Relaxed structures: amorphous Ge42As28Se30

A learned potential made each cell by melting and quenching, and DFT then relaxed it at 0 K.

A cell of the glass, with its volume free (28 As, 42 Ge and 30 Se atoms), relaxed in r2SCAN+rVV10:
100
Lattice="13.7093 0 0 0 13.7093 0 0 0 13.7093" pbc="T T T"
As 0.802 9.896 0.115
As 3.876 8.7 0.296
As 4.808 12.219 0.42
Se 1.89 1.345 0.729
Se 11.15 7.999 0.814
Ge 6.265 8.778 0.955
As 7.073 11.049 1.047
Ge 13.285 0.917 1.374
As 4.497 4.854 1.384
As 10.545 11.793 1.413
Ge 9.688 3.46 1.605
As 11.975 4.529 1.629
Ge 3.339 13.569 2.08
As 6.588 1.492 2.246
Ge 3.888 7.086 2.207
Se 8.13 5.194 2.304
Ge 0.307 10.837 2.333
Ge 10.907 9.586 2.565
As 12.482 12.699 2.663
As 13.319 2.89 2.889
Se 5.876 7.981 3.203
Ge 4.395 1.706 3.312
Ge 9.712 1.65 3.338
As 3.249 3.882 3.276
Ge 9.245 12.886 3.251
Se 1.768 7.042 3.356
As 6.77 13.032 3.499
Ge 2.071 12.036 3.55
Se 9.05 8.836 3.874
Se 12.882 9.439 3.91
Se 11.837 1.913 4.546
Ge 7.361 4.584 4.46
Se 3.412 10.367 4.69
Se 11.496 5.601 4.81
Ge 4.933 4.659 4.995
Ge 8.183 2.345 5.106
Se 0.989 13.462 5.139
Se 10.203 12.276 5.378
Ge 4.663 1.188 5.693
Ge 2.145 6.447 5.687
As 6.951 0.303 5.756
Ge 9.309 10.119 5.9
Se 1.419 4.14 6.137
Se 4.447 6.743 6.105
Se 7.955 6.243 6.219
Ge 11.837 3.729 6.43
Ge 10.375 6.782 6.471
Ge 4.698 11.627 6.527
Ge 1.645 10.168 6.724
Ge 2.854 13.378 6.653
Se 7.159 9.881 6.926
As 5.164 3.21 6.975
Se 0.772 7.789 7.006
Se 9.472 2.797 7.056
As 11.055 8.994 7.208
Ge 2.898 3.314 7.875
Se 3.815 9.826 8.068
Ge 8.24 4.707 8.334
Ge 2.119 1.047 8.564
Se 10.619 5.716 8.625
Se 9.029 12.524 8.558
Se 11.931 1.287 8.658
As 6.713 12.878 9.145
Ge 7.888 9.593 9.327
Se 6.751 7.244 9.45
As 0.245 10.403 9.475
As 0.377 5.009 9.64
Ge 10.243 8.237 9.557
As 7.011 1.526 9.814
As 2.853 4.722 9.861
Ge 10.39 0.096 10.043
Ge 0.125 1.029 10.043
Ge 2.586 10.127 10.226
Se 3.703 0.157 10.271
As 2.905 7.68 10.268
As 6.352 11.071 10.843
As 12.684 8.738 10.86
Ge 13.624 12.372 10.968
Ge 0.678 6.964 11.161
Ge 0.313 3.223 11.338
Se 11.303 12.03 11.348
Ge 8.784 1.298 11.454
Ge 5.208 1.952 11.499
Ge 6.54 6.65 11.707
Ge 3.413 11.904 11.821
As 2.706 3.171 11.86
Se 10.655 4.825 11.875
Se 6.803 4.284 12.151
As 4.091 7.016 12.288
As 8.158 11.22 12.569
Ge 8.999 3.402 12.805
As 1.196 12.197 13.018
Ge 12.327 3.571 13.096
Ge 12.055 9.836 13.129
Se 7.926 7.767 13.236
Se 11.717 1.236 13.318
Ge 2.8 5.11 13.336
As 8.363 13.552 13.348
Se 0.753 6.34 13.541
Ge 6.021 0.598 13.624

A cell of the glass, with its volume free (28 As, 42 Ge and 30 Se atoms), relaxed in r2SCAN+rVV10:
100
Lattice="13.6346 0 0 0 13.6346 0 0 0 13.6346" pbc="T T T"
Ge 1.619 9.289 0.338
Ge 5.415 11.673 0.251
Se 11.286 4.492 0.496
As 5.639 9.079 0.484
Ge 8.378 0.136 0.704
Ge 0.573 11.532 1.116
Ge 12.804 2.791 1.248
Se 1.607 2.767 1.425
Se 5.894 5.514 1.455
As 10.482 0.639 1.779
Ge 7.12 3.428 1.838
Ge 2.29 5.713 1.904
Ge 12.061 10.617 1.865
Ge 7.995 9.008 2.166
Se 9.625 7.151 2.276
As 6.954 12.527 2.296
Se 2.278 8.212 2.45
Se 5.214 2.058 2.528
Se 13.624 5.806 2.681
Ge 4.591 8.908 2.684
As 1.666 13.047 2.817
Ge 10.645 12.18 2.997
Ge 9.42 3.479 3.196
As 4.392 5.188 3.316
As 12.224 2.467 3.646
Se 12.579 9.117 3.632
As 8.505 11.101 3.578
As 4.291 11.097 3.871
Ge 6.489 0.682 3.956
As 1.822 10.956 4.113
As 5.504 7.202 4.248
Ge 13.49 0.449 4.281
Ge 10.72 7.766 4.262
Se 8.697 1.385 4.476
Ge 13.375 4.491 4.643
Se 11.855 12.54 5.031
As 2.52 2.534 5.13
Se 9.094 4.925 5.334
Ge 11.447 5.817 5.635
As 2.021 4.867 5.753
Se 9.056 8.588 5.794
Se 0.393 7.748 5.949
As 5.305 0.011 5.996
As 3.935 8.069 6.004
As 5.238 10.17 5.955
Ge 0.735 1.408 6.393
Ge 1.551 11.44 6.475
Se 5.657 4.187 6.6
Ge 4.339 2.163 6.652
Se 10.888 2.181 6.951
Ge 8.493 3.1 6.952
As 8.908 12.454 7.1
Ge 0.143 9.677 7.376
As 3.736 11.305 7.524
Ge 13.11 3.142 7.833
Se 11.562 10.39 7.846
Ge 6.945 0.208 7.882
Ge 10.266 8.366 7.884
As 1.375 13.324 7.996
As 11.489 6.141 8.123
Ge 0.321 6.772 8.156
Ge 10.543 0.213 8.262
As 1.723 4.726 8.258
As 5.008 7.765 8.26
Se 3.779 1.769 8.926
Se 8.286 5.184 8.85
Ge 6.012 4.275 9.037
Ge 3.288 9.389 9.019
Ge 12.854 13.432 9.119
As 8.205 8.834 9.191
Ge 8.415 11.273 9.218
Ge 3.966 5.778 9.319
Se 6.188 12.101 9.405
As 0.923 8.765 9.533
Ge 6.09 1.871 9.689
Se 13.135 1.998 9.971
Se 9.372 0.878 10.3
Se 12.957 11.817 10.891
Se 3.779 10.66 11.027
As 9.693 12.283 11.132
Ge 8.945 5.178 11.32
As 2.967 6.991 11.273
Se 10.688 6.881 11.4
Ge 8.759 8.294 11.564
Se 0.707 4.193 11.83
Se 2.162 0.344 12.049
Se 7.119 6.605 12.085
Ge 5.69 1.261 12.192
Ge 10.248 3.119 12.288
Se 4.427 3.4 12.433
Ge 3.665 8.91 12.609
Ge 2.244 2.595 12.754
As 7.889 11.92 12.788
Ge 0.086 13.023 12.84
Ge 1.712 5.992 13.054
As 7.805 2.308 13.283
Se 13.607 7.654 13.299
Se 11.324 9.995 13.347
As 11.934 0.998 13.396
Ge 8.952 9.811 13.597

A cell of the glass, with its volume free (28 As, 42 Ge and 30 Se atoms), relaxed in r2SCAN+rVV10:
100
Lattice="13.6651 0 0 0 13.6651 0 0 0 13.6651" pbc="T T T"
As 7.169 6.606 0.186
Ge 8.514 12.285 0.321
Se 4.429 2.647 0.369
Se 8.289 2.836 0.395
Ge 9.554 7.005 0.694
As 6.436 8.89 0.827
As 1.077 1.764 0.932
As 12.356 2.316 1.221
Ge 1.337 8.603 1.192
Se 6.47 13.115 1.286
Ge 12.353 4.856 1.411
Se 10.414 13.02 1.686
Ge 11.497 10.511 1.976
As 0.807 12.848 2.121
Se 4.041 6.665 2.168
Se 12.777 7.752 2.274
Ge 3.067 2.262 2.373
Ge 6.321 5.904 2.434
Se 9.173 10.001 2.725
As 1.626 10.523 2.865
As 3.023 13.531 3.126
Ge 9.721 7.695 3.226
As 4.042 10.462 3.155
Se 6.24 3.668 3.326
Se 10.365 4.926 3.368
Ge 12.649 2.406 3.645
Se 0.656 4.305 3.768
Ge 9.355 13.078 3.937
Ge 3.794 8.148 4.025
As 3.992 3.841 4.102
Ge 7.282 11.643 4.077
Ge 13.424 0.109 4.209
As 7.499 7.183 4.242
Ge 13.611 6.584 4.25
Se 8.652 1.619 4.392
As 12.12 10.379 4.619
Ge 10.59 3.051 4.896
Ge 0.849 10.018 5.08
Se 5.597 13.329 5.231
Ge 11.415 12.681 5.259
As 1.899 0.23 5.393
As 1.766 7.732 5.444
Ge 10.799 8.436 5.37
Ge 4.245 11.384 5.462
Ge 5.598 7.905 5.715
As 8.049 5.348 5.815
Ge 4.043 2.036 6.013
As 11.97 6.408 6.111
Ge 7.757 11.091 6.487
As 2.032 11.665 6.522
As 5.719 5.537 6.746
Se 2.175 3.796 6.815
As 5.58 9.999 7.012
Ge 9.27 9.229 7.152
Ge 10.174 3.389 7.437
Se 5.873 2.892 7.569
Ge 10.798 13.086 7.633
Ge 8.622 6.9 7.747
Ge 8.057 1.889 7.813
Se 13.276 7.534 7.866
Ge 8.333 13.034 8.043
Se 11.636 1.544 8.319
Se 3.397 6.836 8.261
As 1.215 0.672 8.444
As 12.284 11.335 8.519
Se 3.537 0.123 8.602
Se 6.596 6.282 8.907
As 1.683 3.058 8.961
As 10.343 9.968 9.246
Ge 5.13 8.399 9.385
Ge 11.555 7.873 9.509
Se 9.947 6.148 9.602
As 13.223 4.072 9.705
Se 1.94 9.622 9.869
Se 7.552 2.621 10.32
Ge 2.399 7.328 10.311
Ge 7.777 12.564 10.413
Ge 7.171 10.143 10.691
Ge 0.438 0.175 10.759
Ge 3.89 0.916 10.814
As 3.262 3.303 10.898
As 12.441 11.94 10.899
Ge 0.459 6.01 11.116
Ge 6.321 0.74 11.255
Ge 0.123 9.897 11.358
As 12.976 2.39 11.521
Se 4.994 10.91 11.593
As 12.531 7.769 11.721
Se 4.371 7.145 11.783
Ge 9.53 2.436 11.965
Se 9.492 13.403 11.992
Se 2.357 13.263 12.099
Ge 1.422 3.056 12.553
Ge 8.003 10.051 13.009
Se 10.166 9.034 13.139
As 4.344 9.212 13.13
Se 10.703 5.287 13.201
Se 1.099 5.303 13.309
Se 0.614 10.56 13.545
Ge 6.455 1.429 13.639

A cell of the glass, with its volume free (28 As, 42 Ge and 30 Se atoms), relaxed in r2SCAN+rVV10:
100
Lattice="13.703 0 0 0 13.703 0 0 0 13.703" pbc="T T T"
Ge 1.44 8.695 0.286
Ge 13.367 5.271 0.405
Ge 9.804 11.639 0.483
Ge 9.986 0.777 0.704
Ge 9.032 3.254 0.824
As 0.164 2.88 0.942
Ge 10.177 9.259 1.328
As 13.335 12.403 1.526
Ge 7.17 13.203 1.617
Ge 2.669 3.01 1.682
Se 6.698 1.896 1.842
Ge 6.463 7.778 2.248
As 5.415 11.56 2.203
Se 10.561 6.928 2.296
Ge 12.388 10.204 2.251
Se 2.321 0.622 2.445
Se 6.406 5.331 2.546
Ge 12.959 6.606 2.497
As 0.602 8.695 2.572
As 9.372 12.921 2.621
Se 9.914 3.51 3.065
Se 2.239 5.07 3.148
As 4.188 8.155 3.161
As 12.184 0.037 3.259
As 8.365 9.066 3.275
Ge 3.946 13.059 3.616
As 6.964 10.935 4.108
Ge 8.192 4.812 4.171
As 13.468 1.871 4.368
Ge 13.679 5.069 4.371
As 2.424 11.248 4.434
Ge 4.31 5.902 4.452
Se 11.682 10.107 4.57
Ge 9.395 7.018 4.808
As 7.668 0.654 4.89
Ge 5.371 9.259 4.956
Ge 12.332 12.287 5.189
Ge 5.276 0.383 5.443
Ge 7.18 2.976 5.636
As 11.292 2.108 5.668
Se 4.76 2.699 5.737
Se 1.414 1.121 6.022
Ge 0.946 12.523 5.957
As 11.307 5.768 6.245
Se 6.552 7.534 6.198
As 3.775 10.501 6.33
As 0.518 6.482 6.446
Se 2.994 6.703 6.784
Ge 11.062 13.615 6.799
As 0.557 3.998 6.884
Ge 8.655 13.304 6.88
Se 9.919 9.183 7.284
Ge 5.054 12.44 7.288
As 11.856 3.68 7.504
Se 8.12 3.351 7.776
Ge 2.416 8.891 7.842
Ge 7.593 8.961 7.838
Ge 7.256 11.451 7.841
Ge 12.418 10.554 8.148
Ge 10.881 7.187 8.187
Se 1.114 12.007 8.351
Ge 8.113 1.111 8.771
Ge 1.244 2.96 9.042
Ge 11.691 0.02 9.163
Se 12.836 8.229 9.221
Se 4.206 13.392 9.231
Ge 0.434 0.54 9.35
Se 4.428 9.394 9.381
Se 3.525 3.356 9.649
As 5.906 5.892 9.571
As 9.338 5.946 9.677
As 7.586 7.698 10
Se 11.483 11.545 10.121
Se 10.091 1.412 10.211
Se 7.483 11.589 10.166
Ge 6.362 0.098 10.408
Se 13.386 3.656 10.718
Ge 4.377 7.431 10.715
Se 1.922 7.049 10.841
Ge 2.06 9.825 10.946
Se 7.324 2.795 11.644
Se 0.945 0.053 11.667
Ge 12.608 7.818 11.735
Ge 6.336 4.972 11.828
Ge 3.187 2.851 11.948
Ge 9.802 6.411 12.062
Ge 0.831 2.375 12.349
Se 10.34 8.726 12.358
Se 13.603 9.932 12.569
Se 4.149 0.723 12.686
Se 11.253 4.667 13.026
Se 8.152 13.179 13.046
As 4.59 7.79 13.137
As 1.792 6.338 13.213
As 3.399 9.93 13.177
Ge 5.737 2.316 13.404
As 4.447 4.389 13.418
As 7.837 6.056 13.446
As 11.732 12.974 13.359
As 6.92 8.372 13.585

A cell of the glass, with its volume free (28 As, 42 Ge and 30 Se atoms), relaxed in r2SCAN+rVV10:
100
Lattice="13.6641 0 0 0 13.6641 0 0 0 13.6641" pbc="T T T"
Ge 4.078 3.249 0.267
Se 9.962 2.284 0.488
Ge 2.843 6.834 0.51
Se 11.268 12.261 0.458
As 13.632 9.771 0.677
Ge 7.855 3.459 0.875
As 5.897 13.432 0.918
As 7.825 10.493 1.345
Se 3.702 10.59 1.262
Ge 0.766 1.459 1.47
Se 4.546 5.372 1.51
Ge 2.044 8.886 1.809
As 8.127 12.917 1.878
Ge 11.752 4.229 2.03
Se 1.649 12.98 1.968
Ge 6.848 6.555 2.131
As 2.597 2.863 2.204
Se 9.886 7.259 2.481
Ge 5.668 10.306 2.646
Se 13.258 6.05 3.093
Ge 9.108 9.406 3.248
Ge 5.498 0.286 3.314
Se 13.136 2.493 3.32
Ge 7.594 4.149 3.341
Ge 3.104 0.722 3.354
Se 5.467 8.088 3.474
As 11.192 10.67 3.679
As 9.983 3.579 3.911
Ge 2.089 5.434 3.977
As 11.086 1.294 4.102
Ge 0.98 9.191 4.155
As 5.838 2.522 4.289
Ge 11.399 6.908 4.373
Ge 0.359 12.892 4.482
As 5.493 11.83 4.645
As 9.883 12.308 5.034
As 12.326 9.057 5.215
Se 1.887 11.093 5.173
Se 2.542 7.67 5.281
As 7.826 8.86 5.333
Se 2.015 0.867 5.432
Ge 7.68 11.276 5.683
Ge 10.534 5.023 5.836
As 7.351 1.969 6.161
Se 2.106 4.349 6.19
Ge 11.671 1.591 6.516
As 6.403 5.898 6.607
Ge 12.581 3.888 6.809
As 12.959 13.185 6.831
Ge 5.843 0.066 7.02
Se 9.606 8.547 6.971
Ge 1.791 6.45 7.249
Ge 8.808 6.279 7.261
Se 4.515 9.504 7.324
As 10.763 12.042 7.34
As 9.717 0.635 7.733
Ge 6.424 3.655 7.732
As 13.096 6.979 7.872
As 7.557 12.068 8
Ge 5.226 7.395 8.262
Se 4.255 3.033 8.545
Se 0.031 9.068 8.797
Ge 6.035 10.406 8.938
Ge 11.464 4.059 9.014
Se 2.146 11.879 9.014
Ge 0.331 13.395 9.04
Ge 5.324 1 9.237
As 3.21 6.347 9.274
Se 1.14 1.94 9.367
Ge 9.436 5.312 9.496
Se 13.498 5.429 9.786
Se 6.821 8.311 9.798
Ge 7.668 3.626 9.878
Ge 10.472 0.569 10.061
Ge 3.807 13.051 10.262
Se 10.022 9.516 10.406
As 12.172 12.489 10.37
As 2.394 8.299 10.632
Se 11.146 2.672 10.925
Ge 12.388 9.757 10.938
Se 5.119 11.213 11.007
Ge 6.973 1.519 11.072
Se 6.183 5.061 11.12
As 8.537 13.255 11.269
Ge 1.637 1.974 11.707
Ge 0.572 6.918 11.655
Se 9.939 5.964 11.809
As 2.855 4.1 11.96
Se 3.075 0.189 12.388
Se 4.058 7.757 12.362
Ge 9.925 8.502 12.595
Ge 12.973 12.951 12.617
Se 1.031 11.243 12.792
Ge 7.773 5.422 12.852
As 13.239 1.711 13.039
As 12.534 7.958 13.057
As 1.141 5.221 13.345
Ge 6.191 1.993 13.455
Se 7.12 7.598 13.587
Ge 9.395 13.661 13.57

A cell of the glass, with its volume free (28 As, 42 Ge and 30 Se atoms), relaxed in r2SCAN+rVV10:
100
Lattice="13.6982 0 0 0 13.6982 0 0 0 13.6982" pbc="T T T"
Ge 7.703 9.851 0.296
As 2.797 9.978 0.377
Se 2.298 0.37 0.608
Se 7.782 4.339 0.588
Ge 1.711 5.89 0.7
Se 12.633 2.085 0.782
Ge 12.961 6.175 0.888
Ge 5.309 6.836 1.166
As 9.898 10.444 1.197
Ge 5.359 4.331 1.356
Se 9.248 0.195 1.504
Se 6.099 1.26 1.516
Ge 3.091 7.801 1.503
Ge 10.431 8.078 1.497
Ge 4.676 11.232 1.507
As 12.788 12.063 1.824
Ge 4.159 13.619 2.044
Ge 11.444 0.392 2.123
Se 2.283 3.996 2.117
Ge 12.294 4.055 2.057
Ge 6.824 8.468 2.133
As 12.7 8.011 2.51
Ge 0.99 13.453 2.531
Ge 8.277 4.977 2.783
Se 10.2 3.522 3.21
As 8.761 7.398 3.236
Ge 8.05 12.323 3.246
As 5.837 10.263 3.458
As 0.466 3.727 3.653
Se 2.053 11.576 3.683
Se 2.38 7.781 3.751
Ge 6.149 1.762 3.869
As 3.711 1.036 4.239
As 11.869 6.537 4.297
Se 6.669 4.115 4.392
Se 11.899 0.77 4.509
Ge 0.798 1.322 4.535
Ge 4.048 9.186 4.835
Se 7.628 0.348 5.025
Se 9.726 11.613 5.087
As 3.837 12.394 5.149
Se 13.025 10.217 5.27
Ge 0.146 5.464 5.413
Se 5.89 7.505 5.492
Ge 10.593 2.705 5.657
Ge 11.844 8.303 5.914
Se 2.987 3.723 6.069
As 9.513 9.449 6.062
Ge 2.418 6.109 6.531
Se 12.516 3.886 6.74
Ge 7.141 9.01 6.927
As 2.323 9.658 7.012
Ge 1.171 0.407 7.134
As 2.776 12.153 7.365
Ge 12.475 11.063 7.503
As 5.529 10.847 7.639
As 12.482 13.503 7.633
Ge 4.851 6.795 7.738
As 5.036 0.884 8.084
As 12.697 7.471 8.079
Se 8.957 0.299 8.349
Ge 9.445 6.178 8.261
As 10.108 10.413 8.256
Ge 2.905 3.608 8.438
As 4.096 9.106 8.633
Ge 0.346 9.469 8.647
As 5.33 3.245 8.836
Se 7.294 7.416 8.751
Se 1.865 5.68 8.922
As 1.468 1.812 9.346
As 10.717 8.24 9.316
Ge 6.843 13.675 9.501
Ge 11.168 2.925 9.574
As 6.793 11.199 9.744
As 12.554 12.645 9.957
Ge 3.522 0.691 10.086
Se 9.239 4.526 10.164
Ge 10.246 13.312 10.22
Se 12.758 4.332 10.977
Se 5.761 5.751 11.044
Se 0.424 8.97 11.028
Ge 4.931 2.4 11.115
Se 3.022 12.309 11.082
Ge 11.799 8.827 11.54
Se 6.9 1.123 11.617
Ge 5.097 11.143 11.552
Se 9.153 11.743 11.577
Se 10.479 1.501 11.734
Ge 12.841 0.625 11.825
Ge 0.82 2.667 11.802
As 3.804 9.1 11.948
Se 7.881 8.459 12.08
Se 2.414 5.292 12.222
Ge 10.556 4.431 12.372
Ge 5.687 7.58 12.549
Ge 4.633 4.337 12.634
Ge 11.064 10.909 12.764
As 11.155 6.894 13.068
As 13.193 12.142 13.121
As 6.378 11.881 13.557
